Relaxed structures from a DFT study of an adlayer of tmeda on Si-terminated CoSi2(111)

They can include metastable forms and reference structures, such as a clean host or a free molecule. Learned potentials proposed many of the starting structures, and made any amorphous part.

A slab (C6Co48H16N2Si96), relaxed in rev-vdW-DF2 with the first 72 atoms held:
168
Lattice="13.1029 0 0 -6.5515 11.3475 0 0 0 30" pbc="T T F"
Si 4.368 0 6
Si 10.919 0 6
Si 1.092 1.891 6
Si 7.643 1.891 6
Si -2.184 3.783 6
Si 4.368 3.783 6
Si 1.092 5.674 6
Si 7.643 5.674 6
Si -2.184 7.565 6
Si 4.368 7.565 6
Si -5.46 9.456 6
Si 1.092 9.456 6
Co 2.184 0 6.772
Co 8.735 0 6.772
Co -1.092 1.891 6.772
Co 5.46 1.891 6.772
Co 2.184 3.783 6.772
Co 8.735 3.783 6.772
Co -1.092 5.674 6.772
Co 5.459 5.674 6.772
Co -4.368 7.565 6.772
Co 2.184 7.565 6.772
Co -1.092 9.456 6.772
Co 5.459 9.456 6.772
Si 0 0 7.544
Si 6.551 0 7.544
Si 3.276 1.891 7.544
Si 9.827 1.891 7.544
Si 0 3.783 7.544
Si 6.551 3.783 7.544
Si -3.276 5.674 7.544
Si 3.276 5.674 7.544
Si 0 7.565 7.544
Si 6.551 7.565 7.544
Si -3.276 9.456 7.544
Si 3.276 9.456 7.544
Si 2.184 0 9.088
Si 8.735 0 9.088
Si -1.092 1.891 9.088
Si 5.46 1.891 9.088
Si 2.184 3.783 9.088
Si 8.735 3.783 9.088
Si -1.092 5.674 9.088
Si 5.459 5.674 9.088
Si -4.368 7.565 9.088
Si 2.184 7.565 9.088
Si -1.092 9.456 9.088
Si 5.459 9.456 9.088
Co 0 0 9.861
Co 6.551 0 9.861
Co 3.276 1.891 9.861
Co 9.827 1.891 9.861
Co 0 3.783 9.861
Co 6.551 3.783 9.861
Co -3.276 5.674 9.861
Co 3.276 5.674 9.861
Co 0 7.565 9.861
Co 6.551 7.565 9.861
Co -3.276 9.456 9.861
Co 3.276 9.456 9.861
Si 4.368 0 10.633
Si 10.919 0 10.633
Si 1.092 1.891 10.633
Si 7.643 1.891 10.633
Si -2.184 3.783 10.633
Si 4.368 3.783 10.633
Si 1.092 5.674 10.633
Si 7.643 5.674 10.633
Si -2.184 7.565 10.633
Si 4.368 7.565 10.633
Si -5.46 9.456 10.633
Si 1.092 9.456 10.633
Si 3.274 1.887 12.185
Si 9.826 1.886 12.186
Si -0.002 3.777 12.186
Si 6.55 3.782 12.186
Si 3.272 5.673 12.186
Si 9.827 5.671 12.186
Si -0.002 7.563 12.186
Si 6.55 7.565 12.185
Si -3.276 9.452 12.187
Si 3.273 9.455 12.183
Si -0.001 11.344 12.185
Si 6.55 11.343 12.187
Co 1.09 1.886 12.939
Co 7.641 1.891 12.937
Co 4.364 3.781 12.934
Co 10.918 3.778 12.939
Co 1.088 5.669 12.934
Co 7.643 5.674 12.937
Co -2.184 7.563 12.939
Co 4.366 7.564 12.939
Co 1.089 9.454 12.944
Co 7.643 9.454 12.938
Co -2.185 11.342 12.94
Co 4.368 11.344 12.942
Si 5.46 1.884 13.71
Si 12.009 1.889 13.723
Si 2.182 3.78 13.717
Si 8.735 3.781 13.717
Si -1.093 5.673 13.722
Si 5.458 5.672 13.713
Si -4.368 7.565 13.722
Si 2.183 7.565 13.71
Si -1.092 9.457 13.724
Si 5.454 9.454 13.722
Si -4.37 11.344 13.721
Si 2.18 11.342 13.715
Si 4.365 3.775 15.246
Si 1.089 5.673 15.248
Si 1.091 1.89 15.254
Si 7.642 1.885 15.261
Si -2.182 3.786 15.254
Si 7.647 5.68 15.251
Si -2.182 7.569 15.256
Si 4.368 7.57 15.262
Si 1.094 9.464 15.277
Si 7.639 9.453 15.253
Si -2.184 11.346 15.262
Si 4.365 11.345 15.267
Co -1.09 1.893 16.026
Co 5.46 1.881 16.006
Co 2.179 3.778 16.019
Co 8.737 3.786 16.017
Co -1.094 5.673 16.026
Co 5.459 5.671 16.011
Co -4.366 7.564 16.027
Co 2.187 7.569 16.003
Co -1.09 9.466 16.029
Co 5.449 9.455 16.025
Co -4.373 11.342 16.023
Co 2.181 11.344 16.011
Si 3.275 1.888 16.694
Si 9.825 1.892 16.682
Si -0.001 3.784 16.712
Si 6.551 3.786 16.663
Si -3.277 5.673 16.711
Si 3.272 5.664 16.663
Si 0.002 7.562 16.683
Si 6.551 7.566 16.695
Si -3.278 9.454 16.697
Si 6.549 11.345 16.691
Si 6.555 0.003 16.799
Si 3.274 9.459 16.79
H 1.165 9.143 18.59
H 8.655 0.381 18.848
H 4.558 7.754 18.901
N 3.217 9.392 18.915
N 6.617 0.107 19.043
H 7.127 2.161 19.025
H 2.83 7.315 19.029
H 4.076 11.346 19.026
H 5.379 1.821 19.065
H -0.839 9.544 19.283
C 1.801 9.642 19.342
H 5.2 9.994 19.25
H -1.954 10.922 19.291
C 3.596 8.027 19.357
C 6.355 1.505 19.45
C 4.192 10.355 19.485
C 1.442 11.118 19.482
C -0.968 10.576 19.63
H 1.642 9.119 20.301
H 8.113 0.099 20.531
H 3.684 8.01 20.457
H 6.373 1.579 20.552
H 4.064 10.421 20.579
H -0.923 10.62 20.734

A slab (C6Co48H16N2Si96), relaxed in rev-vdW-DF2 with the first 72 atoms held:
168
Lattice="13.1029 0 0 -6.5515 11.3475 0 0 0 30" pbc="T T F"
Si 4.368 0 6
Si 10.919 0 6
Si 1.092 1.891 6
Si 7.643 1.891 6
Si -2.184 3.783 6
Si 4.368 3.783 6
Si 1.092 5.674 6
Si 7.643 5.674 6
Si -2.184 7.565 6
Si 4.368 7.565 6
Si -5.46 9.456 6
Si 1.092 9.456 6
Co 2.184 0 6.772
Co 8.735 0 6.772
Co -1.092 1.891 6.772
Co 5.46 1.891 6.772
Co 2.184 3.783 6.772
Co 8.735 3.783 6.772
Co -1.092 5.674 6.772
Co 5.459 5.674 6.772
Co -4.368 7.565 6.772
Co 2.184 7.565 6.772
Co -1.092 9.456 6.772
Co 5.459 9.456 6.772
Si 0 0 7.544
Si 6.551 0 7.544
Si 3.276 1.891 7.544
Si 9.827 1.891 7.544
Si 0 3.783 7.544
Si 6.551 3.783 7.544
Si -3.276 5.674 7.544
Si 3.276 5.674 7.544
Si 0 7.565 7.544
Si 6.551 7.565 7.544
Si -3.276 9.456 7.544
Si 3.276 9.456 7.544
Si 2.184 0 9.088
Si 8.735 0 9.088
Si -1.092 1.891 9.088
Si 5.46 1.891 9.088
Si 2.184 3.783 9.088
Si 8.735 3.783 9.088
Si -1.092 5.674 9.088
Si 5.459 5.674 9.088
Si -4.368 7.565 9.088
Si 2.184 7.565 9.088
Si -1.092 9.456 9.088
Si 5.459 9.456 9.088
Co 0 0 9.861
Co 6.551 0 9.861
Co 3.276 1.891 9.861
Co 9.827 1.891 9.861
Co 0 3.783 9.861
Co 6.551 3.783 9.861
Co -3.276 5.674 9.861
Co 3.276 5.674 9.861
Co 0 7.565 9.861
Co 6.551 7.565 9.861
Co -3.276 9.456 9.861
Co 3.276 9.456 9.861
Si 4.368 0 10.633
Si 10.919 0 10.633
Si 1.092 1.891 10.633
Si 7.643 1.891 10.633
Si -2.184 3.783 10.633
Si 4.368 3.783 10.633
Si 1.092 5.674 10.633
Si 7.643 5.674 10.633
Si -2.184 7.565 10.633
Si 4.368 7.565 10.633
Si -5.46 9.456 10.633
Si 1.092 9.456 10.633
Si 3.273 1.89 12.186
Si 9.824 1.887 12.185
Si -0.001 3.779 12.186
Si 6.549 3.781 12.187
Si 3.274 5.67 12.183
Si 9.825 5.67 12.185
Si -0.001 7.562 12.186
Si 6.549 7.56 12.186
Si -3.279 9.454 12.185
Si 3.273 9.451 12.186
Si -0.003 11.346 12.186
Si 6.549 11.343 12.185
Co 4.365 -0.001 12.937
Co 1.089 1.886 12.936
Co 7.641 1.889 12.938
Co 4.366 3.78 12.943
Co 10.916 3.778 12.937
Co 1.092 5.67 12.942
Co 7.643 5.671 12.938
Co -2.186 7.563 12.937
Co 4.366 7.561 12.943
Co 1.089 9.456 12.936
Co 7.641 9.452 12.938
Co 4.364 11.343 12.937
Si 5.458 1.889 13.72
Si 12.009 1.888 13.719
Si 2.184 3.782 13.718
Si 8.732 3.78 13.722
Si -1.094 5.671 13.712
Si 5.455 5.671 13.722
Si 2.184 7.56 13.716
Si 8.732 7.562 13.722
Si -1.094 9.454 13.718
Si 5.458 9.454 13.719
Si -4.37 11.345 13.72
Si 2.182 11.345 13.721
Si 1.093 1.891 15.25
Si 4.365 0 15.253
Si 10.917 0.001 15.252
Si 7.646 1.891 15.255
Si 4.366 3.786 15.269
Si 10.914 3.779 15.252
Si 1.097 5.674 15.269
Si 7.641 5.674 15.254
Si -2.19 7.569 15.252
Si 4.366 7.561 15.269
Si -5.458 9.457 15.254
Si 1.092 9.458 15.25
Co 8.732 0 16.025
Co 5.461 1.886 16.019
Co 12.009 1.885 16.02
Co 2.187 3.79 16.017
Co 8.736 3.782 16.026
Co -1.101 5.672 16.006
Co 5.449 5.672 16.024
Co 2.187 7.557 16.014
Co 8.735 7.563 16.026
Co -1.095 9.46 16.019
Co 5.461 9.459 16.018
Co -4.372 11.345 16.023
Si -0.001 0 16.711
Si 3.272 1.888 16.685
Si 9.826 1.89 16.712
Si -0.006 3.776 16.672
Si 6.553 3.782 16.688
Si 9.825 5.672 16.711
Si -0.007 7.57 16.667
Si 6.551 7.563 16.689
Si -3.277 9.455 16.711
Si 3.272 9.456 16.686
Si -0.001 11.344 16.711
Si 3.279 5.674 16.831
H 1.327 4.823 18.843
H 1.359 6.598 18.845
N 3.229 5.677 18.93
H 4.916 4.41 19
H 4.964 6.878 19.017
H 3.338 3.571 19.098
H 3.418 7.779 19.085
C 1.786 5.702 19.322
C 3.904 4.453 19.427
C 3.945 6.878 19.428
H -0.781 4.369 19.591
H -0.808 6.957 19.559
H 3.971 4.472 20.524
H 3.994 6.864 20.526
C -0.645 4.467 20.691
C -0.679 6.885 20.663
C 1.462 5.707 20.827
H -0.081 3.593 21.048
H -0.145 7.784 21.007
H -1.647 4.439 21.145
N 0.03 5.691 21.098
H -1.685 6.89 21.108
H 1.903 4.826 21.321
H 1.883 6.604 21.31

A slab (C12Co48H32N4Si96), relaxed in rev-vdW-DF2 with the first 72 atoms held:
192
Lattice="13.1029 0 0 -6.5515 11.3475 0 0 0 30" pbc="T T F"
Si 4.368 0 6
Si 10.919 0 6
Si 1.092 1.891 6
Si 7.643 1.891 6
Si -2.184 3.783 6
Si 4.368 3.783 6
Si 1.092 5.674 6
Si 7.643 5.674 6
Si -2.184 7.565 6
Si 4.368 7.565 6
Si -5.46 9.456 6
Si 1.092 9.456 6
Co 2.184 0 6.772
Co 8.735 0 6.772
Co -1.092 1.891 6.772
Co 5.46 1.891 6.772
Co 2.184 3.783 6.772
Co 8.735 3.783 6.772
Co -1.092 5.674 6.772
Co 5.459 5.674 6.772
Co -4.368 7.565 6.772
Co 2.184 7.565 6.772
Co -1.092 9.456 6.772
Co 5.459 9.456 6.772
Si 0 0 7.544
Si 6.551 0 7.544
Si 3.276 1.891 7.544
Si 9.827 1.891 7.544
Si 0 3.783 7.544
Si 6.551 3.783 7.544
Si -3.276 5.674 7.544
Si 3.276 5.674 7.544
Si 0 7.565 7.544
Si 6.551 7.565 7.544
Si -3.276 9.456 7.544
Si 3.276 9.456 7.544
Si 2.184 0 9.088
Si 8.735 0 9.088
Si -1.092 1.891 9.088
Si 5.46 1.891 9.088
Si 2.184 3.783 9.088
Si 8.735 3.783 9.088
Si -1.092 5.674 9.088
Si 5.459 5.674 9.088
Si -4.368 7.565 9.088
Si 2.184 7.565 9.088
Si -1.092 9.456 9.088
Si 5.459 9.456 9.088
Co 0 0 9.861
Co 6.551 0 9.861
Co 3.276 1.891 9.861
Co 9.827 1.891 9.861
Co 0 3.783 9.861
Co 6.551 3.783 9.861
Co -3.276 5.674 9.861
Co 3.276 5.674 9.861
Co 0 7.565 9.861
Co 6.551 7.565 9.861
Co -3.276 9.456 9.861
Co 3.276 9.456 9.861
Si 4.368 0 10.633
Si 10.919 0 10.633
Si 1.092 1.891 10.633
Si 7.643 1.891 10.633
Si -2.184 3.783 10.633
Si 4.368 3.783 10.633
Si 1.092 5.674 10.633
Si 7.643 5.674 10.633
Si -2.184 7.565 10.633
Si 4.368 7.565 10.633
Si -5.46 9.456 10.633
Si 1.092 9.456 10.633
Si 3.273 1.887 12.188
Si 9.824 1.888 12.187
Si -0.001 3.778 12.185
Si 6.549 3.778 12.185
Si -3.275 5.674 12.187
Si 3.274 5.67 12.187
Si 0 7.562 12.186
Si 6.551 7.565 12.187
Si -3.275 9.457 12.185
Si 3.273 9.454 12.185
Si -0.002 11.343 12.188
Si 6.549 11.346 12.186
Co 4.367 -0.001 12.937
Co 1.091 1.889 12.94
Co 7.64 1.885 12.939
Co 4.364 3.776 12.939
Co 10.917 3.781 12.931
Co 1.092 5.67 12.94
Co 7.642 5.672 12.931
Co -2.184 7.566 12.938
Co 4.367 7.563 12.931
Co -5.458 9.457 12.938
Co 1.09 9.455 12.94
Co 4.364 11.345 12.94
Si 2.18 0 13.722
Si 8.735 0 13.723
Si 5.457 1.887 13.725
Si 12.008 1.888 13.714
Si 2.184 3.782 13.723
Si 8.736 3.776 13.709
Si -1.091 5.675 13.711
Si 5.454 5.671 13.709
Si 2.182 7.561 13.714
Si 8.734 7.563 13.711
Si -1.09 9.453 13.722
Si 5.46 9.458 13.711
Si 7.637 5.662 15.242
Si 10.921 0.007 15.269
Si 1.089 1.893 15.264
Si 7.641 1.889 15.259
Si -2.181 3.779 15.252
Si 4.367 3.779 15.259
Si 1.097 5.678 15.269
Si -2.178 7.571 15.259
Si 4.363 7.565 15.252
Si -5.457 9.464 15.259
Si 1.095 9.455 15.264
Si -2.188 11.341 15.253
Co 2.174 0.002 16.027
Co 8.737 0.007 16.027
Co 5.455 1.883 16.03
Co 12.007 1.888 16.012
Co 2.189 3.787 16.027
Co 8.736 3.769 16.006
Co -1.086 5.684 16.007
Co 5.447 5.667 16.006
Co 2.184 7.56 16.012
Co 8.733 7.561 16.008
Co -1.085 9.448 16.027
Co 5.466 9.466 16.007
Si 9.823 5.67 16.641
Si 6.55 7.559 16.64
Si 3.274 1.889 16.69
Si -0.004 3.785 16.679
Si 6.55 3.78 16.695
Si -3.274 9.46 16.692
Si 3.28 9.454 16.679
Si -0.001 11.345 16.69
Si 0.001 0.01 16.779
Si 9.828 1.889 16.771
Si 3.274 5.674 16.771
Si 0.008 7.57 16.779
H 0.785 5.61 18.619
H 4.467 11.049 18.619
H -1.184 2.276 18.855
H 2.563 7.677 18.855
H -2.096 7.883 18.927
H -5.227 9.691 18.927
H 10.367 4.037 19.038
H -1.637 6.163 19.017
H 4.865 7.214 19.038
N -0.017 7.509 18.959
H 6.156 9.229 19.017
N 6.512 11.304 18.959
H 0.788 1.915 19.052
N 9.898 1.987 19.127
H 8.631 3.674 19.126
H 5.418 5.529 19.126
N 3.324 5.783 19.127
H 1.265 9.205 19.052
H 1.939 0.582 19.241
H -0.465 9.536 19.241
H 9.034 0.068 19.356
C 11.649 0.196 19.381
H 7.893 1.421 19.363
H 3.836 3.763 19.363
H 2.094 4.075 19.356
C 0.897 6.403 19.381
C -1.393 7.169 19.38
C 6.905 9.943 19.38
C 0.932 0.926 19.509
C 11.284 1.67 19.523
C 9.618 3.38 19.504
C 4.67 6.238 19.504
C 2.357 6.825 19.523
C 0.337 8.835 19.509
C 8.885 1.096 19.709
C 3.059 4.46 19.709
H 0.523 5.996 20.338
H 4.931 11.016 20.339
H -1.467 7.209 20.482
H 6.977 9.898 20.482
H 0.835 0.99 20.608
H 11.445 2.01 20.567
H 9.658 3.494 20.606
H 4.749 6.329 20.606
H 2.57 7.134 20.567
H 0.44 8.783 20.608
H 8.919 1.131 20.816
H 3.073 4.508 20.816

A slab (C12Co48H32N4Si96), relaxed in rev-vdW-DF2 with the first 72 atoms held:
192
Lattice="13.1029 0 0 -6.5515 11.3475 0 0 0 30" pbc="T T F"
Si 4.368 0 6
Si 10.919 0 6
Si 1.092 1.891 6
Si 7.643 1.891 6
Si -2.184 3.783 6
Si 4.368 3.783 6
Si 1.092 5.674 6
Si 7.643 5.674 6
Si -2.184 7.565 6
Si 4.368 7.565 6
Si -5.46 9.456 6
Si 1.092 9.456 6
Co 2.184 0 6.772
Co 8.735 0 6.772
Co -1.092 1.891 6.772
Co 5.46 1.891 6.772
Co 2.184 3.783 6.772
Co 8.735 3.783 6.772
Co -1.092 5.674 6.772
Co 5.459 5.674 6.772
Co -4.368 7.565 6.772
Co 2.184 7.565 6.772
Co -1.092 9.456 6.772
Co 5.459 9.456 6.772
Si 0 0 7.544
Si 6.551 0 7.544
Si 3.276 1.891 7.544
Si 9.827 1.891 7.544
Si 0 3.783 7.544
Si 6.551 3.783 7.544
Si -3.276 5.674 7.544
Si 3.276 5.674 7.544
Si 0 7.565 7.544
Si 6.551 7.565 7.544
Si -3.276 9.456 7.544
Si 3.276 9.456 7.544
Si 2.184 0 9.088
Si 8.735 0 9.088
Si -1.092 1.891 9.088
Si 5.46 1.891 9.088
Si 2.184 3.783 9.088
Si 8.735 3.783 9.088
Si -1.092 5.674 9.088
Si 5.459 5.674 9.088
Si -4.368 7.565 9.088
Si 2.184 7.565 9.088
Si -1.092 9.456 9.088
Si 5.459 9.456 9.088
Co 0 0 9.861
Co 6.551 0 9.861
Co 3.276 1.891 9.861
Co 9.827 1.891 9.861
Co 0 3.783 9.861
Co 6.551 3.783 9.861
Co -3.276 5.674 9.861
Co 3.276 5.674 9.861
Co 0 7.565 9.861
Co 6.551 7.565 9.861
Co -3.276 9.456 9.861
Co 3.276 9.456 9.861
Si 4.368 0 10.633
Si 10.919 0 10.633
Si 1.092 1.891 10.633
Si 7.643 1.891 10.633
Si -2.184 3.783 10.633
Si 4.368 3.783 10.633
Si 1.092 5.674 10.633
Si 7.643 5.674 10.633
Si -2.184 7.565 10.633
Si 4.368 7.565 10.633
Si -5.46 9.456 10.633
Si 1.092 9.456 10.633
Si 3.275 1.889 12.185
Si 9.826 1.887 12.185
Si -0.002 3.778 12.185
Si 6.55 3.78 12.187
Si 3.274 5.671 12.188
Si 9.827 5.67 12.187
Si -0.001 7.561 12.185
Si 6.551 7.563 12.185
Si -3.277 9.454 12.187
Si 3.274 9.452 12.185
Si 0 11.344 12.187
Si 6.55 11.345 12.188
Co 1.092 1.888 12.94
Co 7.643 1.891 12.934
Co 4.366 3.781 12.934
Co 10.918 3.779 12.94
Co 1.091 5.669 12.937
Co 7.642 5.67 12.938
Co -2.184 7.564 12.934
Co 4.367 7.561 12.94
Co 1.09 9.452 12.94
Co 7.642 9.454 12.934
Co -2.185 11.344 12.938
Co 4.367 11.343 12.937
Si -1.091 1.891 13.714
Si 5.461 1.886 13.712
Si 2.179 3.78 13.718
Si 8.736 3.781 13.719
Si -1.094 5.669 13.714
Si 5.458 5.67 13.718
Si 2.184 7.565 13.714
Si 8.737 7.56 13.713
Si -1.091 9.455 13.72
Si 5.455 9.454 13.718
Si -4.369 11.344 13.718
Si 2.181 11.343 13.714
Si 4.363 3.772 15.248
Si 7.639 9.446 15.248
Si 4.369 0 15.257
Si 10.915 0.001 15.259
Si 1.093 1.893 15.261
Si 7.645 1.888 15.257
Si -2.183 3.789 15.269
Si 1.087 5.675 15.259
Si 7.645 5.674 15.257
Si -2.182 7.562 15.257
Si 4.369 7.566 15.261
Si 1.093 9.462 15.269
Co -1.086 1.901 16.011
Co 5.463 1.88 16.011
Co 2.172 3.779 16.022
Co 8.736 3.788 16.021
Co -1.096 5.669 16.013
Co 5.456 5.667 16.019
Co 2.19 7.575 16.012
Co 8.739 7.553 16.011
Co -1.091 9.462 16.022
Co 5.448 9.453 16.022
Co -4.371 11.34 16.019
Co 2.18 11.343 16.013
Si 3.278 1.89 16.692
Si 9.829 1.889 16.679
Si 6.55 3.783 16.67
Si 3.271 5.666 16.659
Si 0.002 7.563 16.68
Si 6.554 7.564 16.693
Si -3.277 9.456 16.671
Si 6.547 11.339 16.659
Si 0.001 3.792 16.779
Si 9.826 5.668 16.772
Si 3.277 9.466 16.779
Si -0.001 11.343 16.772
H 11.024 3.476 18.62
H 1.197 9.153 18.62
H 8.639 0.382 18.852
H 1.332 2.127 18.926
H -1.19 6.053 18.853
H 4.607 7.801 18.927
H -0.386 1.659 19.016
H 7.075 2.143 19.046
N -0.035 3.737 18.96
H 2.889 7.334 19.017
H -2.756 7.813 19.048
N 3.241 9.413 18.96
H 10.61 0.027 19.062
N 6.62 0.086 19.129
H 5.342 1.765 19.135
H 0.782 5.7 19.064
N -3.209 5.756 19.129
H 8.615 7.433 19.136
H 1.942 4.37 19.236
H 5.218 10.045 19.236
C 0.361 2.376 19.379
H 9.043 3.83 19.353
C -1.45 3.973 19.381
H 7.893 5.176 19.363
C 3.636 8.051 19.38
H -0.784 9.509 19.356
C 1.826 9.649 19.382
H -1.933 10.855 19.363
C 6.333 1.477 19.51
C 0.934 4.708 19.512
C -1.821 5.446 19.523
C -3.498 7.147 19.512
C 4.21 10.383 19.511
C 1.457 11.123 19.523
C 8.887 4.857 19.709
C -0.94 10.536 19.71
H -1.615 3.445 20.34
H 1.661 9.122 20.34
H 0.434 2.331 20.481
H 3.709 8.007 20.482
H 8.171 0.116 20.566
H 6.372 1.587 20.612
H 0.843 4.763 20.612
H -1.659 5.786 20.567
H -3.459 7.256 20.614
H 4.119 10.439 20.611
H 8.92 4.889 20.816
H -0.907 10.57 20.817

A slab (C18Co48H48N6Si96), relaxed in rev-vdW-DF2 with the first 72 atoms held:
216
Lattice="13.1029 0 0 -6.5515 11.3475 0 0 0 30" pbc="T T F"
Si 4.368 0 6
Si 10.919 0 6
Si 1.092 1.891 6
Si 7.643 1.891 6
Si -2.184 3.783 6
Si 4.368 3.783 6
Si 1.092 5.674 6
Si 7.643 5.674 6
Si -2.184 7.565 6
Si 4.368 7.565 6
Si -5.46 9.456 6
Si 1.092 9.456 6
Co 2.184 0 6.772
Co 8.735 0 6.772
Co -1.092 1.891 6.772
Co 5.46 1.891 6.772
Co 2.184 3.783 6.772
Co 8.735 3.783 6.772
Co -1.092 5.674 6.772
Co 5.459 5.674 6.772
Co -4.368 7.565 6.772
Co 2.184 7.565 6.772
Co -1.092 9.456 6.772
Co 5.459 9.456 6.772
Si 0 0 7.544
Si 6.551 0 7.544
Si 3.276 1.891 7.544
Si 9.827 1.891 7.544
Si 0 3.783 7.544
Si 6.551 3.783 7.544
Si -3.276 5.674 7.544
Si 3.276 5.674 7.544
Si 0 7.565 7.544
Si 6.551 7.565 7.544
Si -3.276 9.456 7.544
Si 3.276 9.456 7.544
Si 2.184 0 9.088
Si 8.735 0 9.088
Si -1.092 1.891 9.088
Si 5.46 1.891 9.088
Si 2.184 3.783 9.088
Si 8.735 3.783 9.088
Si -1.092 5.674 9.088
Si 5.459 5.674 9.088
Si -4.368 7.565 9.088
Si 2.184 7.565 9.088
Si -1.092 9.456 9.088
Si 5.459 9.456 9.088
Co 0 0 9.861
Co 6.551 0 9.861
Co 3.276 1.891 9.861
Co 9.827 1.891 9.861
Co 0 3.783 9.861
Co 6.551 3.783 9.861
Co -3.276 5.674 9.861
Co 3.276 5.674 9.861
Co 0 7.565 9.861
Co 6.551 7.565 9.861
Co -3.276 9.456 9.861
Co 3.276 9.456 9.861
Si 4.368 0 10.633
Si 10.919 0 10.633
Si 1.092 1.891 10.633
Si 7.643 1.891 10.633
Si -2.184 3.783 10.633
Si 4.368 3.783 10.633
Si 1.092 5.674 10.633
Si 7.643 5.674 10.633
Si -2.184 7.565 10.633
Si 4.368 7.565 10.633
Si -5.46 9.456 10.633
Si 1.092 9.456 10.633
Si 0.002 0 12.186
Si 3.276 1.89 12.187
Si 9.824 1.889 12.186
Si -0.001 3.779 12.184
Si 6.548 3.781 12.187
Si 3.275 5.669 12.187
Si 9.825 5.671 12.186
Si 0 7.562 12.186
Si 6.551 7.563 12.184
Si -3.277 9.456 12.186
Si 3.276 9.454 12.186
Si -0.002 11.345 12.184
Co 4.366 -0.001 12.941
Co 10.921 0 12.928
Co 1.093 1.891 12.94
Co 7.639 1.891 12.941
Co 4.366 3.779 12.937
Co 10.917 3.779 12.938
Co 1.092 5.67 12.941
Co 7.641 5.671 12.94
Co -2.185 7.564 12.929
Co 4.367 7.56 12.939
Co -5.46 9.456 12.94
Co 1.092 9.454 12.938
Si 2.184 0 13.72
Si -1.09 1.893 13.716
Si 5.459 1.887 13.724
Si 2.181 3.78 13.724
Si 8.733 3.781 13.716
Si -1.093 5.67 13.708
Si 5.459 5.672 13.719
Si 2.184 7.562 13.714
Si 8.731 7.563 13.712
Si -1.091 9.457 13.713
Si 5.46 9.452 13.71
Si 2.182 11.346 13.707
Si 10.926 0.003 15.24
Si -2.187 7.57 15.241
Si 4.371 0.001 15.265
Si 1.094 1.897 15.263
Si 7.638 1.887 15.265
Si -2.179 3.783 15.26
Si 4.366 3.777 15.252
Si 1.089 5.667 15.265
Si 7.64 5.678 15.264
Si 4.375 7.561 15.261
Si -5.46 9.455 15.264
Si 1.091 9.463 15.261
Co 2.184 0.001 16.019
Co 8.734 -0.001 16.002
Co -1.085 1.901 16.019
Co 5.464 1.878 16.029
Co 2.171 3.78 16.031
Co 8.733 3.782 16.014
Co -1.091 5.671 16.003
Co 5.462 5.675 16.021
Co 2.185 7.562 16.011
Co 8.725 7.565 16.011
Co 5.466 9.45 16.008
Co -1.09 9.465 16.013
Si 13.097 0.007 16.672
Si 3.281 1.895 16.691
Si 9.828 1.882 16.663
Si 6.545 3.782 16.685
Si -3.268 5.677 16.665
Si 3.273 5.666 16.68
Si -0.007 7.572 16.66
Si -3.278 9.447 16.68
Si 3.288 9.458 16.658
Si -0.011 3.789 16.803
Si 6.548 7.565 16.788
Si 0.014 11.339 16.798
H 7.223 5.606 18.826
H 4.591 0.482 18.879
H 8.115 1.428 18.894
H 1.414 5.297 18.935
H -0.252 5.913 18.904
N 6.551 7.575 18.932
H 4.486 7.982 18.88
H -5.15 9.151 18.948
H 1.948 10.36 18.938
N 0.064 11.297 18.925
H 0.517 1.805 18.973
H 11.304 2.643 18.954
N -0.064 3.831 18.967
H 8.506 6.822 19.005
H 0.552 9.239 18.987
H 6.24 9.653 19
H -1.631 10.092 19.027
H 6.453 2.043 19.134
H -2.096 4.406 19.058
H 4.909 6.264 19.146
H 1.856 2.973 19.166
C 7.155 1.241 19.4
C -1.453 3.584 19.405
C 0.413 5.177 19.382
C 7.51 6.523 19.368
C 5.177 7.299 19.399
C 6.967 8.921 19.376
C 0.948 10.194 19.362
C -1.334 11.084 19.399
C 0.819 2.749 19.453
H 8.383 3.992 19.631
H 2.23 7.114 19.677
H -4.133 11.235 19.793
H -3.052 8.867 20.152
H 7.312 1.214 20.49
H 0.738 2.647 20.548
H -1.505 3.507 20.503
H 5.102 7.458 20.487
H 7.009 8.973 20.476
H 1.014 10.163 20.461
C 8.431 4.025 20.73
C 2.118 7.17 20.77
C 2.594 0.009 20.884
C 0.436 5.438 20.887
C 7.576 6.274 20.874
C -1.532 11.175 20.923
H 2.725 1.083 21.09
H 9.246 3.362 21.052
H 7.475 3.619 21.138
H 2.349 8.201 21.077
N 8.684 5.38 21.205
H 2.871 6.494 21.241
N 0.759 6.835 21.173
C -2.916 9.19 21.208
H 5.072 0.88 21.252
H -0.561 5.244 21.314
H 6.612 5.854 21.252
H 1.158 4.757 21.402
H 7.747 7.221 21.407
N -2.802 10.629 21.39
H -0.733 10.628 21.45
H -4.863 11.016 21.412
H -2.011 8.694 21.593
H -3.781 8.823 21.783
C 8.935 5.381 22.638
C 0.552 7.124 22.583
H 0.745 8.19 22.777
H 9.796 4.735 22.863
H -0.49 6.905 22.861
H 9.169 6.401 22.977
H 8.064 5.009 23.228
H 1.221 6.527 23.247
